Relaxed point defects in Ga4In2S5Se (Cc)

Each is one defect in a periodic cell, named by the atoms that it adds and removes. Nearby atoms may have rearranged, and its site needn't be the most stable one. Unless it was free, the lattice is the bulk crystal's, which may come from another functional.

One interstitial Ga atom (Ga25In12S30Se6, charge -3), relaxed in r2SCAN+rVV10:
73
Lattice="11.097 0 -0.0008 5.5485 9.6264 -0.0004 -0.0235 0 15.9709" pbc="T T T"
Se 11.151 4.263 1.404
S 12.779 7.814 1.368
S 3.677 4.62 1.451
Se 5.623 7.49 1.514
S 1.647 1.1 1.587
Se 5.362 1.26 1.616
S 9.195 1.282 1.56
S 7.268 4.362 1.606
S 9.259 7.73 1.571
Ga 12.913 5.728 2.431
Ga 7.337 2.244 2.53
Ga 7.432 8.686 2.609
Ga 11.047 2.203 2.74
Ga 5.463 5.365 2.703
In 9.259 5.487 2.699
Ga 11.069 8.71 2.702
In 14.712 8.685 2.738
In 3.188 2.598 2.978
In 13.015 4.836 4.867
In 7.508 2.088 5.122
Ga 11.125 2.108 5.219
Ga 5.523 5.285 5.192
Ga 11.238 8.402 5.177
In 7.449 8.582 5.203
Ga 9.331 5.409 5.275
Ga 14.758 8.488 5.349
Ga 3.837 1.929 5.382
S 7.444 4.408 6.246
S 12.999 7.345 6.249
S 10.984 4.18 6.302
S 5.488 7.366 6.275
S 9.424 7.456 6.34
S 5.697 0.848 6.414
S 9.378 0.952 6.377
S 1.807 1.163 6.414
S 3.923 4.116 6.421
Ga 5.855 2.998 7.991
Se 11.265 2.239 9.428
S 3.955 2.054 9.576
Se 5.705 5.356 9.565
S 14.843 8.344 9.604
S 7.307 8.546 9.582
Se 11.187 8.621 9.556
S 9.285 5.169 9.684
S 12.826 5.363 9.654
S 7.554 2.009 9.893
Ga 2.012 1.044 10.546
Ga 13.02 7.44 10.643
Ga 7.493 4.138 10.74
Ga 11.111 4.241 10.793
In 3.68 4.255 10.821
In 9.203 7.434 10.795
Ga 5.582 7.59 10.833
Ga 5.676 1.08 10.878
In 9.895 0.715 11.17
In 1.419 0.894 13.052
In 12.914 7.498 13.246
Ga 5.393 1.115 13.341
In 7.296 4.237 13.326
Ga 11.022 4.234 13.285
Ga 5.457 7.508 13.284
Ga 3.595 4.205 13.426
Ga 9.156 7.469 13.385
Ga 8.986 1.161 13.538
S 3.554 2.1 14.332
S 12.842 5.23 14.376
S 5.335 5.4 14.397
S 9.294 5.38 14.399
S 7.311 8.392 14.412
S 10.925 8.625 14.351
S 10.896 2.254 14.479
S 14.832 8.571 14.466
S 7.116 2.074 14.622

One interstitial Ga atom (Ga25In12S30Se6, charge -2, atomic moments summing to 0.5 μB), relaxed in r2SCAN+rVV10:
73
Lattice="11.097 0 -0.0008 5.5485 9.6264 -0.0004 -0.0235 0 15.9709" pbc="T T T"
Se 11.173 4.199 1.388
S 12.836 7.612 1.448
Se 5.552 1.089 1.507
S 3.695 4.501 1.545
Se 5.634 7.441 1.506
S 9.267 7.679 1.533
S 1.724 1.077 1.593
S 9.273 1.222 1.576
S 7.29 4.318 1.604
Ga 7.427 2.212 2.533
Ga 12.901 5.523 2.507
Ga 7.453 8.629 2.592
Ga 11.101 2.159 2.734
Ga 5.515 5.333 2.731
In 9.299 5.456 2.709
Ga 11.098 8.557 2.69
In 3.564 2.314 2.791
In 14.74 8.623 2.75
In 7.482 2.121 5.123
In 12.959 5.172 5.069
Ga 11.118 2.15 5.211
Ga 5.558 5.324 5.213
Ga 11.137 8.438 5.155
In 7.448 8.575 5.191
Ga 3.711 2.145 5.348
Ga 9.313 5.419 5.286
Ga 14.774 8.53 5.352
S 5.542 0.948 6.269
S 10.978 4.204 6.325
S 7.434 4.4 6.286
S 5.487 7.402 6.298
S 12.944 7.499 6.305
S 9.382 0.998 6.359
S 1.834 1.201 6.354
S 3.897 4.21 6.437
S 9.399 7.46 6.362
Ga 5.803 3.05 7.993
Se 11.245 2.242 9.445
S 3.949 2.099 9.541
Se 11.172 8.644 9.541
Se 5.679 5.386 9.568
S 14.84 8.387 9.642
S 7.29 8.561 9.575
S 9.284 5.2 9.682
S 12.823 5.382 9.652
S 7.507 2.059 9.839
Ga 2.031 1.06 10.563
Ga 12.995 7.46 10.644
Ga 7.483 4.182 10.725
In 3.669 4.27 10.838
Ga 11.103 4.262 10.793
In 9.188 7.466 10.802
Ga 5.64 1.105 10.851
Ga 5.588 7.634 10.858
In 9.779 0.806 11.127
In 1.317 0.83 13.033
In 12.899 7.487 13.245
Ga 5.367 1.107 13.318
Ga 11.015 4.234 13.287
In 7.291 4.254 13.311
Ga 5.462 7.491 13.309
Ga 3.579 4.186 13.437
Ga 9.144 7.48 13.396
Ga 9.008 1.141 13.552
S 3.534 2.078 14.32
S 12.835 5.225 14.388
S 5.323 5.385 14.411
S 9.288 5.383 14.394
S 10.925 8.628 14.35
S 10.859 2.259 14.5
S 7.305 8.369 14.456
S 14.82 8.574 14.464
S 7.128 2.067 14.568

One interstitial Se atom (Ga24In12S30Se7, charge +2), loosely relaxed in r2SCAN+rVV10:
73
Lattice="11.097 0 -0.0008 5.5485 9.6264 -0.0004 -0.0235 0 15.9709" pbc="T T T"
In 3.725 2.124 0.949
S 3.545 4.572 1.066
Se 5.867 0.849 1.444
S 7.489 4.124 1.37
Se 11.172 4.194 1.546
Se 5.694 7.377 1.524
S 1.703 0.938 1.61
S 9.373 1.106 1.614
S 9.344 7.545 1.608
S 12.87 7.432 1.696
Ga 5.55 5.066 2.057
Ga 7.57 2.158 2.612
Ga 13.033 5.308 2.632
Ga 7.551 8.504 2.639
Ga 11.123 2.105 2.772
In 9.184 5.34 2.849
Ga 11.099 8.467 2.817
In 14.822 8.534 2.847
Se 4.998 3.99 4.137
In 7.524 2.223 5.218
Ga 11.125 2.162 5.221
In 7.525 8.507 5.216
In 13.097 5.321 5.261
Ga 11.134 8.515 5.279
Ga 14.84 8.571 5.425
Ga 9.252 5.36 5.47
Ga 3.868 2.346 6.044
Ga 5.564 5.217 6.126
S 1.931 1.22 6.244
S 11.068 4.208 6.328
S 5.623 0.988 6.402
S 9.474 1.022 6.418
S 5.55 7.466 6.447
S 12.968 7.608 6.4
S 9.426 7.444 6.468
S 7.576 4.301 6.71
S 3.62 4.348 7.078
Se 11.104 2.226 9.483
Se 11.111 8.632 9.503
S 7.223 2.167 9.632
S 9.229 5.237 9.627
Se 5.582 5.437 9.595
S 14.773 8.434 9.622
S 7.221 8.589 9.605
S 3.677 2.003 9.657
S 12.746 5.404 9.666
Ga 1.8 1.032 10.588
Ga 7.413 4.232 10.637
Ga 12.924 7.484 10.639
In 9.161 1.042 10.804
Ga 5.499 1.09 10.766
In 3.577 4.252 10.79
Ga 11.012 4.31 10.776
In 9.148 7.469 10.798
Ga 5.485 7.572 10.793
In 1.673 1 13.179
Ga 5.55 1.009 13.236
In 7.363 4.255 13.215
Ga 10.992 4.28 13.236
In 12.885 7.501 13.229
Ga 5.466 7.524 13.27
Ga 9.169 1.048 13.41
Ga 3.586 4.35 13.371
Ga 9.158 7.476 13.384
S 3.717 2.153 14.317
S 5.399 5.429 14.323
S 7.298 2.009 14.401
S 10.925 2.229 14.379
S 12.809 5.238 14.363
S 9.289 5.388 14.401
S 7.305 8.431 14.415
S 10.923 8.629 14.382
S 14.834 8.587 14.437

One interstitial Se atom (Ga24In12S30Se7, charge +4), loosely relaxed in r2SCAN+rVV10:
73
Lattice="11.097 0 -0.0008 5.5485 9.6264 -0.0004 -0.0235 0 15.9709" pbc="T T T"
In 3.483 2.096 0.831
S 3.468 4.545 1.094
S 7.381 4.337 1.155
Se 5.659 0.843 1.317
S 1.458 0.94 1.519
Se 11.106 4.232 1.504
Se 5.547 7.45 1.523
S 12.797 7.465 1.643
S 9.267 7.583 1.592
S 9.087 1.279 1.935
Ga 5.433 5.138 2.013
Ga 7.156 2.393 2.287
Ga 12.958 5.352 2.585
Ga 7.449 8.549 2.593
Ga 11.047 2.204 2.808
In 9.103 5.363 2.786
Ga 11.043 8.483 2.791
In 14.678 8.557 2.889
Se 5.561 3.595 4.01
Ga 11.179 2.21 5.229
In 13.075 5.348 5.221
In 7.558 8.534 5.154
Ga 11.195 8.501 5.259
Ga 9.285 5.324 5.411
Ga 14.817 8.512 5.444
Ga 4.013 2.361 5.749
Ga 5.678 5.175 6.044
S 2.056 1.281 6.096
S 11.094 4.231 6.343
S 5.59 7.414 6.34
S 9.45 7.432 6.374
S 12.965 7.576 6.445
S 5.574 0.912 6.492
S 9.726 0.88 6.556
S 3.724 4.327 6.844
S 7.651 4.511 6.898
In 7.665 2.048 7.189
Se 11.135 2.231 9.468
Se 5.599 5.416 9.545
S 7.242 8.567 9.542
Se 11.148 8.601 9.474
S 3.708 2.004 9.605
S 9.292 5.234 9.644
S 12.789 5.386 9.616
S 14.796 8.425 9.599
S 7.302 2.142 9.713
Ga 1.838 1.004 10.534
Ga 7.449 4.324 10.644
Ga 12.959 7.45 10.628
Ga 5.436 1.013 10.757
In 3.601 4.24 10.769
Ga 11.082 4.305 10.785
In 9.16 7.482 10.781
Ga 5.521 7.554 10.763
In 9.312 0.97 10.867
In 1.668 0.975 13.133
Ga 5.56 0.993 13.235
In 7.366 4.25 13.226
Ga 11.025 4.271 13.237
In 12.904 7.485 13.222
Ga 3.587 4.364 13.344
Ga 5.486 7.517 13.258
Ga 9.162 7.476 13.37
Ga 9.198 1.028 13.462
S 3.7 2.154 14.256
S 5.4 5.422 14.311
S 7.306 2.001 14.384
S 10.955 2.221 14.382
S 12.827 5.234 14.371
S 9.305 5.38 14.37
S 7.317 8.426 14.41
S 10.938 8.618 14.361
S 14.851 8.564 14.446

One interstitial Se atom (Ga24In12S30Se7, charge -2), loosely relaxed in r2SCAN+rVV10:
73
Lattice="11.097 0 -0.0008 5.5485 9.6264 -0.0004 -0.0235 0 15.9709" pbc="T T T"
Se 5.648 1.009 1.547
Se 11.19 4.205 1.539
Se 5.639 7.417 1.524
S 1.739 1.064 1.687
S 9.292 1.216 1.677
S 7.281 4.278 1.694
S 3.741 4.427 1.682
S 12.868 7.483 1.703
S 9.244 7.624 1.723
Ga 7.447 2.185 2.671
Ga 12.988 5.387 2.668
Ga 7.404 8.608 2.69
Ga 11.101 2.129 2.832
In 3.688 2.184 2.833
Ga 5.55 5.349 2.832
In 9.234 5.375 2.847
Ga 11.101 8.541 2.801
In 14.81 8.609 2.841
In 7.438 2.166 5.277
Ga 11.107 2.155 5.312
In 12.965 5.346 5.266
Ga 5.555 5.366 5.314
In 7.383 8.583 5.278
Ga 11.105 8.557 5.272
Ga 3.692 2.173 5.433
Ga 9.251 5.363 5.441
Ga 14.828 8.589 5.426
S 5.471 1.001 6.38
S 1.827 1.211 6.44
S 11.019 4.215 6.43
S 3.829 4.255 6.449
S 7.374 4.423 6.443
S 5.465 7.42 6.447
S 9.356 7.468 6.402
S 12.946 7.622 6.377
S 9.384 1.042 6.455
Se 11.19 8.193 9.173
S 3.628 2.01 9.43
S 7.344 2.115 9.476
Se 11.145 2.073 9.647
S 9.353 5.134 9.611
Se 5.608 5.34 9.63
S 12.929 5.17 9.748
S 14.812 8.349 9.717
S 7.368 8.473 9.779
Ga 5.503 0.841 10.029
Ga 7.512 4.179 10.628
Ga 1.955 0.968 10.688
Ga 12.947 7.283 10.668
In 9.104 0.96 10.911
Ga 11.112 4.229 10.852
Ga 5.548 7.465 10.856
In 9.352 7.351 10.984
In 3.838 3.996 11.074
S 5.31 0.155 12.117
Ga 5.478 2.166 13.072
In 7.283 4.177 13.211
In 2.012 1.022 13.29
Ga 5.471 7.487 13.313
In 12.712 7.566 13.282
Ga 11.011 4.222 13.357
Ga 9.128 1.063 13.513
Ga 3.472 4.313 13.627
Ga 9.257 7.279 13.637
S 11.037 2.103 14.355
S 5.386 5.448 14.411
S 7.329 8.382 14.405
S 14.815 8.55 14.408
S 9.222 5.153 14.539
S 12.73 5.273 14.541
S 7.408 2.019 14.633
S 3.702 2.25 14.679
Se 10.914 8.337 14.934

One interstitial Se atom (Ga24In12S30Se7, charge -4), loosely relaxed in r2SCAN+rVV10:
73
Lattice="11.097 0 -0.0008 5.5485 9.6264 -0.0004 -0.0235 0 15.9709" pbc="T T T"
Se 9.288 1.357 1.182
S 7.224 4.634 1.342
Se 11.271 4.375 1.434
Se 5.705 1.06 1.454
S 1.922 1.16 1.466
Se 5.567 7.742 1.499
S 9.314 7.73 1.548
S 3.748 4.525 1.597
S 12.85 7.63 1.7
Ga 13.033 5.521 2.593
Ga 5.568 5.576 2.648
Ga 7.508 8.75 2.554
Ga 11.28 2.215 2.657
In 9.172 5.423 2.734
In 3.813 2.279 2.836
Ga 11.061 8.69 2.806
In 14.688 8.945 2.864
Ga 6.645 2.918 3.039
S 8.959 2.796 3.619
Ga 5.65 5.195 5.095
Ga 11.046 2.09 5.18
In 12.958 5.369 5.17
In 7.455 8.591 5.19
In 7.327 1.515 5.318
Ga 9.142 5.316 5.33
Ga 11.022 8.597 5.302
Ga 3.638 2.08 5.426
Ga 14.878 8.612 5.449
S 3.833 4.244 6.289
S 11.007 4.211 6.251
S 7.35 4.255 6.331
S 5.544 7.323 6.258
S 12.927 7.624 6.337
S 1.761 1.184 6.424
S 9.314 7.373 6.432
S 9.588 0.927 6.622
S 5.095 0.829 6.67
Se 5.644 5.266 9.399
Se 11.156 8.463 9.404
S 3.73 1.875 9.529
S 7.328 1.964 9.513
Se 11.105 2.041 9.487
S 9.29 5.065 9.502
S 12.834 5.217 9.47
S 14.832 8.291 9.488
S 7.267 8.437 9.494
Ga 13.024 7.303 10.438
Ga 1.86 0.898 10.477
Ga 7.451 4.024 10.458
Ga 5.582 0.973 10.624
Ga 11.106 4.148 10.64
Ga 5.503 7.392 10.628
In 3.665 4.113 10.665
In 9.184 7.298 10.66
In 9.188 0.828 11.206
In 12.96 7.345 13.029
In 1.878 0.864 13.068
Ga 5.565 0.916 13.103
In 7.466 4.054 13.063
Ga 11.12 4.17 13.108
Ga 5.558 7.333 13.113
Ga 3.689 4.116 13.253
Ga 9.231 7.312 13.261
S 3.821 2.012 14.237
S 11.161 2.131 14.246
S 12.939 5.103 14.246
S 5.5 5.242 14.178
S 11.011 8.476 14.207
S 7.277 1.903 14.343
S 9.379 5.218 14.272
S 7.376 8.262 14.286
S 14.899 8.183 14.401
Ga 9.315 0.821 14.844

One interstitial Se atom (Ga24In12S30Se7, charge +1, atomic moments summing to 0.6 μB), loosely relaxed in r2SCAN+rVV10:
73
Lattice="11.097 0 -0.0008 5.5485 9.6264 -0.0004 -0.0235 0 15.9709" pbc="T T T"
In 3.785 2.181 1.103
S 3.603 4.612 1.053
S 7.554 4.143 1.277
Se 5.899 0.841 1.444
Se 5.734 7.518 1.412
S 1.752 0.975 1.641
Se 11.221 4.173 1.592
S 9.357 7.553 1.645
S 9.407 1.116 1.66
S 12.908 7.426 1.702
Ga 5.666 5.222 1.965
Ga 7.587 2.207 2.591
Ga 13.095 5.301 2.659
Ga 7.567 8.533 2.682
Ga 11.139 8.448 2.841
Ga 11.163 2.095 2.857
In 9.2 5.321 2.851
In 14.861 8.522 2.872
Se 5.125 4.292 4.037
In 7.41 2.225 5.192
Ga 11.114 2.062 5.325
In 13.123 5.255 5.287
In 7.455 8.52 5.281
Ga 11.133 8.52 5.298
Ga 3.645 2.254 5.522
Ga 9.236 5.315 5.481
Ga 14.819 8.533 5.466
Ga 5.549 5.216 6.169
S 5.493 1.005 6.295
S 11.056 4.171 6.337
S 9.344 1.008 6.417
S 9.408 7.415 6.443
S 12.946 7.559 6.403
S 1.793 1.102 6.472
S 5.516 7.464 6.541
S 7.563 4.268 6.731
S 3.639 4.184 6.963
Se 11.098 2.217 9.493
Se 11.114 8.64 9.491
S 7.212 2.166 9.634
S 9.227 5.233 9.625
Se 5.564 5.428 9.588
S 14.763 8.434 9.622
S 7.218 8.594 9.629
S 3.671 1.993 9.658
S 12.75 5.397 9.654
Ga 1.803 1.041 10.614
Ga 7.403 4.234 10.63
Ga 12.916 7.476 10.632
In 9.149 1.042 10.798
Ga 5.487 1.092 10.775
In 3.568 4.234 10.79
Ga 11.015 4.308 10.773
In 9.159 7.47 10.786
Ga 5.475 7.564 10.786
In 1.703 1.023 13.212
In 7.37 4.258 13.213
Ga 10.998 4.282 13.237
In 12.882 7.495 13.227
Ga 5.527 1.026 13.252
Ga 5.476 7.527 13.259
Ga 9.173 1.056 13.403
Ga 3.591 4.326 13.381
Ga 9.173 7.477 13.375
S 5.405 5.433 14.311
S 7.301 2.013 14.395
S 3.726 2.16 14.375
S 10.925 2.234 14.385
S 12.814 5.235 14.365
S 9.295 5.393 14.397
S 7.319 8.429 14.4
S 10.928 8.631 14.384
S 14.838 8.59 14.418

One interstitial Se atom (Ga24In12S30Se7, charge +3, atomic moments summing to 0.6 μB), loosely relaxed in r2SCAN+rVV10:
73
Lattice="11.097 0 -0.0008 5.5485 9.6264 -0.0004 -0.0235 0 15.9709" pbc="T T T"
In 3.569 2.156 0.96
S 7.491 4.373 1.032
S 3.549 4.605 1.108
Se 5.737 0.872 1.353
Se 5.607 7.521 1.529
S 1.532 0.982 1.57
Se 11.183 4.219 1.569
S 12.834 7.478 1.65
S 9.299 7.62 1.635
S 9.169 1.299 1.955
Ga 5.572 5.198 1.977
Ga 7.259 2.469 2.253
Ga 13.03 5.372 2.626
Ga 7.496 8.592 2.667
In 9.136 5.365 2.773
Ga 11.092 8.49 2.83
Ga 11.118 2.201 2.906
In 14.707 8.571 2.907
Se 5.766 3.74 3.91
In 7.493 8.559 5.246
Ga 11.182 2.111 5.344
Ga 3.724 2.238 5.338
In 13.09 5.309 5.252
Ga 11.175 8.505 5.288
Ga 9.262 5.29 5.405
Ga 14.778 8.477 5.465
Ga 5.64 5.101 5.994
S 11.076 4.206 6.34
S 5.535 7.341 6.34
S 5.434 0.947 6.357
S 1.885 1.152 6.421
S 9.424 7.394 6.368
S 12.931 7.547 6.461
S 9.593 0.858 6.585
S 3.719 4.163 6.733
S 7.618 4.478 6.894
In 7.497 2.013 7.096
Se 11.122 2.226 9.475
Se 5.575 5.415 9.536
Se 11.138 8.617 9.466
S 3.691 2.003 9.611
S 9.279 5.238 9.637
S 12.784 5.385 9.611
S 14.784 8.421 9.605
S 7.227 8.575 9.557
S 7.272 2.141 9.683
Ga 1.829 1.011 10.557
Ga 7.429 4.314 10.618
Ga 12.941 7.451 10.621
Ga 5.426 1.029 10.762
In 9.275 0.98 10.846
In 3.591 4.236 10.774
Ga 11.073 4.307 10.774
Ga 5.508 7.546 10.761
In 9.156 7.488 10.767
In 1.686 0.995 13.159
Ga 5.543 1.011 13.242
In 7.37 4.257 13.2
Ga 11.039 4.273 13.224
Ga 5.489 7.524 13.247
In 12.899 7.485 13.214
Ga 9.192 1.039 13.441
Ga 3.589 4.347 13.354
Ga 9.169 7.494 13.353
S 3.708 2.16 14.311
S 5.406 5.429 14.294
S 9.316 5.393 14.332
S 7.307 2.014 14.371
S 10.945 2.228 14.378
S 12.831 5.236 14.372
S 7.32 8.428 14.401
S 10.941 8.625 14.358
S 14.849 8.573 14.425

One interstitial Se atom (Ga24In12S30Se7, charge -3, atomic moments summing to 0.6 μB), loosely relaxed in r2SCAN+rVV10:
73
Lattice="11.097 0 -0.0008 5.5485 9.6264 -0.0004 -0.0235 0 15.9709" pbc="T T T"
Se 9.182 1.295 1.298
Se 5.59 7.602 1.349
S 1.812 1.01 1.37
Se 11.164 4.199 1.495
S 7.155 4.325 1.491
S 3.67 4.457 1.512
S 9.285 7.53 1.536
Se 5.651 1.012 1.559
S 12.829 7.501 1.567
Ga 12.965 5.424 2.548
Ga 7.478 8.61 2.491
Ga 11.197 1.996 2.605
Ga 5.494 5.504 2.579
In 3.623 2.205 2.693
In 9.082 5.25 2.744
Ga 11.051 8.531 2.687
In 14.728 8.725 2.741
Ga 6.404 2.841 3.329
S 8.444 2.225 4.106
Ga 5.586 5.12 5.015
Ga 11.058 1.968 5.131
In 12.959 5.324 5.136
In 7.429 8.527 5.117
Ga 11.116 8.511 5.141
Ga 3.678 2.118 5.266
Ga 9.198 5.312 5.313
Ga 14.856 8.539 5.345
S 11.003 4.102 6.188
S 5.5 7.279 6.167
S 5.399 0.918 6.254
S 1.872 1.129 6.318
S 3.818 4.198 6.277
S 9.406 7.423 6.295
S 12.936 7.587 6.295
In 7.659 2.118 6.489
S 7.348 4.676 6.53
S 9.817 0.693 6.698
S 7.368 2.055 9.434
Se 5.634 5.341 9.427
Se 11.174 8.543 9.378
S 3.77 1.944 9.498
Se 11.137 2.121 9.486
S 9.316 5.144 9.497
S 12.847 5.295 9.469
S 14.838 8.375 9.5
S 7.28 8.502 9.474
Ga 7.474 4.114 10.449
Ga 13.034 7.379 10.445
Ga 1.895 0.96 10.457
Ga 5.62 1.041 10.602
Ga 11.129 4.224 10.648
Ga 5.515 7.485 10.642
In 3.662 4.173 10.68
In 9.2 7.38 10.654
In 9.234 0.908 11.239
In 12.989 7.421 13.038
In 1.888 0.94 13.05
Ga 5.601 1.009 13.101
In 7.484 4.108 13.054
Ga 11.149 4.246 13.116
Ga 5.576 7.419 13.122
Ga 9.253 7.387 13.25
Ga 3.7 4.192 13.27
S 3.83 2.08 14.232
S 5.52 5.319 14.173
S 11.03 8.563 14.192
S 11.191 2.217 14.27
S 12.954 5.19 14.263
S 9.389 5.289 14.257
S 7.404 8.345 14.273
S 7.273 1.996 14.403
S 14.91 8.286 14.415
Ga 9.335 0.943 14.854

One interstitial S atom (Ga24In12S31Se6, charge +2), loosely relaxed in r2SCAN+rVV10:
73
Lattice="11.097 0 -0.0008 5.5485 9.6264 -0.0004 -0.0235 0 15.9709" pbc="T T T"
In 3.709 2.093 0.951
S 3.557 4.535 1.116
Se 5.858 0.837 1.449
S 7.455 4.123 1.404
Se 11.165 4.192 1.535
S 1.677 0.916 1.588
S 9.351 1.105 1.61
Se 5.683 7.326 1.56
S 9.332 7.537 1.592
S 12.867 7.411 1.691
Ga 5.528 5.024 2.168
Ga 7.556 2.149 2.62
Ga 13.024 5.291 2.638
Ga 7.541 8.491 2.632
Ga 11.11 2.101 2.756
In 9.182 5.339 2.843
Ga 11.093 8.446 2.803
In 14.813 8.53 2.837
S 5.01 4.07 4.18
In 7.538 2.223 5.225
Ga 11.122 2.173 5.206
In 7.533 8.523 5.208
In 13.09 5.331 5.27
Ga 11.128 8.52 5.268
Ga 14.834 8.583 5.415
Ga 9.25 5.374 5.466
Ga 3.899 2.404 5.93
Ga 5.558 5.232 6.076
S 1.966 1.263 6.176
S 11.059 4.212 6.327
S 5.608 1.012 6.362
S 9.483 1.03 6.419
S 5.551 7.477 6.426
S 12.962 7.623 6.397
S 9.425 7.457 6.469
S 7.558 4.315 6.688
S 3.636 4.354 7.049
Se 11.113 2.224 9.486
Se 11.117 8.634 9.508
S 7.228 2.168 9.633
S 9.232 5.232 9.63
Se 5.583 5.437 9.594
S 14.779 8.433 9.629
S 7.224 8.59 9.61
S 3.68 2.004 9.658
S 12.754 5.401 9.665
Ga 1.808 1.032 10.596
Ga 7.413 4.233 10.64
Ga 12.93 7.48 10.642
In 9.166 1.043 10.806
Ga 5.501 1.095 10.769
In 3.583 4.249 10.795
Ga 11.02 4.309 10.78
In 9.153 7.467 10.798
Ga 5.491 7.568 10.801
In 1.678 0.994 13.19
Ga 5.554 1.01 13.241
In 7.361 4.253 13.223
Ga 10.999 4.281 13.244
In 12.892 7.496 13.237
Ga 5.471 7.517 13.28
Ga 9.171 1.047 13.414
Ga 3.592 4.348 13.381
Ga 9.162 7.472 13.388
S 3.719 2.149 14.324
S 5.401 5.425 14.338
S 7.301 2.007 14.409
S 10.929 2.228 14.383
S 12.817 5.235 14.378
S 9.291 5.384 14.407
S 7.31 8.423 14.424
S 10.927 8.628 14.384
S 14.84 8.587 14.443

One interstitial S atom (Ga24In12S31Se6, charge +4), loosely relaxed in r2SCAN+rVV10:
73
Lattice="11.097 0 -0.0008 5.5485 9.6264 -0.0004 -0.0235 0 15.9709" pbc="T T T"
In 3.44 2.09 0.83
S 3.47 4.54 1.123
S 7.353 4.341 1.209
Se 5.628 0.873 1.368
S 1.411 0.932 1.516
Se 11.09 4.227 1.504
Se 5.527 7.435 1.558
S 12.789 7.473 1.631
S 9.256 7.583 1.572
S 9.025 1.325 2.02
Ga 5.414 5.127 2.088
Ga 7.081 2.434 2.387
Ga 12.938 5.36 2.58
Ga 7.444 8.547 2.589
Ga 11.033 2.214 2.834
In 9.104 5.376 2.793
Ga 11.029 8.471 2.785
In 14.654 8.574 2.891
S 5.545 3.64 4.005
In 7.584 8.533 5.147
Ga 11.206 2.212 5.248
In 13.079 5.355 5.215
Ga 11.212 8.481 5.25
Ga 9.311 5.326 5.415
Ga 14.832 8.505 5.44
Ga 4.057 2.389 5.693
Ga 5.697 5.137 5.936
S 2.11 1.293 6.064
S 5.611 7.373 6.287
S 5.626 0.939 6.4
S 11.113 4.234 6.362
S 9.466 7.432 6.384
S 12.979 7.575 6.454
S 9.771 0.859 6.574
S 3.756 4.332 6.804
S 7.647 4.493 6.852
In 7.706 2.036 7.189
Se 11.133 2.231 9.474
Se 5.598 5.413 9.536
S 7.243 8.564 9.541
Se 11.146 8.602 9.472
S 3.71 2.002 9.598
S 9.285 5.231 9.635
S 12.79 5.385 9.619
S 14.799 8.419 9.601
S 7.308 2.139 9.707
Ga 1.842 1.001 10.53
Ga 7.443 4.322 10.64
Ga 12.958 7.451 10.628
Ga 5.436 1.014 10.754
In 3.607 4.238 10.766
Ga 11.076 4.309 10.783
Ga 5.524 7.543 10.761
In 9.16 7.478 10.78
In 9.31 0.963 10.872
In 1.667 0.971 13.126
Ga 5.561 0.994 13.237
In 7.364 4.242 13.224
Ga 11.026 4.272 13.236
In 12.905 7.484 13.223
Ga 3.586 4.363 13.342
Ga 5.486 7.512 13.256
Ga 9.161 7.475 13.372
Ga 9.194 1.025 13.465
S 3.695 2.152 14.258
S 5.399 5.418 14.311
S 7.305 1.997 14.392
S 10.955 2.219 14.377
S 12.828 5.232 14.375
S 9.301 5.377 14.369
S 7.315 8.425 14.41
S 10.938 8.619 14.363
S 14.853 8.56 14.447

One interstitial S atom (Ga24In12S31Se6, charge -2), loosely relaxed in r2SCAN+rVV10:
73
Lattice="11.097 0 -0.0008 5.5485 9.6264 -0.0004 -0.0235 0 15.9709" pbc="T T T"
S 1.742 1.46 1.182
Se 5.618 7.458 1.426
S 9.379 7.579 1.385
Se 5.569 1.072 1.629
Se 11.145 4.364 1.564
S 3.745 4.553 1.616
S 9.322 1.263 1.684
S 7.283 4.282 1.731
S 12.868 7.585 1.708
Ga 7.547 8.888 1.894
Ga 7.456 2.188 2.697
Ga 13.007 5.465 2.653
Ga 11.212 2.208 2.78
Ga 11.008 8.542 2.782
In 3.563 2.307 2.897
Ga 5.579 5.401 2.883
In 14.859 8.657 2.858
In 9.111 5.529 2.965
S 7.754 9.549 3.985
In 7.417 7.319 4.783
In 7.446 2.095 5.276
Ga 11.32 2.074 5.331
In 13.012 5.358 5.284
Ga 10.952 8.502 5.264
Ga 5.467 5.275 5.369
Ga 14.859 8.554 5.447
Ga 3.574 2.216 5.545
Ga 9.449 5.228 5.534
S 5.428 0.982 6.308
S 9.445 1.035 6.4
S 7.399 4.343 6.413
S 12.898 7.673 6.351
S 11.175 4.136 6.525
S 9.413 7.33 6.529
S 5.413 7.352 6.474
S 3.794 4.276 6.615
S 1.869 1.314 6.69
Se 11.117 2.231 9.489
Se 5.593 5.44 9.5
Se 11.136 8.653 9.476
S 3.705 2.023 9.62
S 7.236 2.188 9.58
S 9.237 5.233 9.612
S 12.78 5.402 9.597
S 14.785 8.441 9.613
S 7.231 8.601 9.592
Ga 1.839 1.05 10.584
Ga 7.394 4.248 10.606
Ga 12.934 7.468 10.605
Ga 5.521 1.12 10.752
In 9.157 1.061 10.767
In 3.615 4.271 10.761
Ga 11.051 4.329 10.752
Ga 5.507 7.545 10.755
In 9.168 7.483 10.752
In 1.804 1.095 13.19
Ga 5.516 1.1 13.225
In 7.357 4.267 13.205
Ga 11.046 4.314 13.227
Ga 5.488 7.513 13.233
In 12.906 7.481 13.207
Ga 9.164 1.077 13.36
Ga 3.632 4.294 13.36
Ga 9.198 7.498 13.354
S 3.777 2.192 14.347
S 10.934 2.246 14.306
S 5.411 5.446 14.322
S 7.329 8.458 14.348
S 10.963 8.664 14.324
S 7.322 2.03 14.399
S 12.872 5.237 14.384
S 9.306 5.402 14.36
S 14.855 8.61 14.372
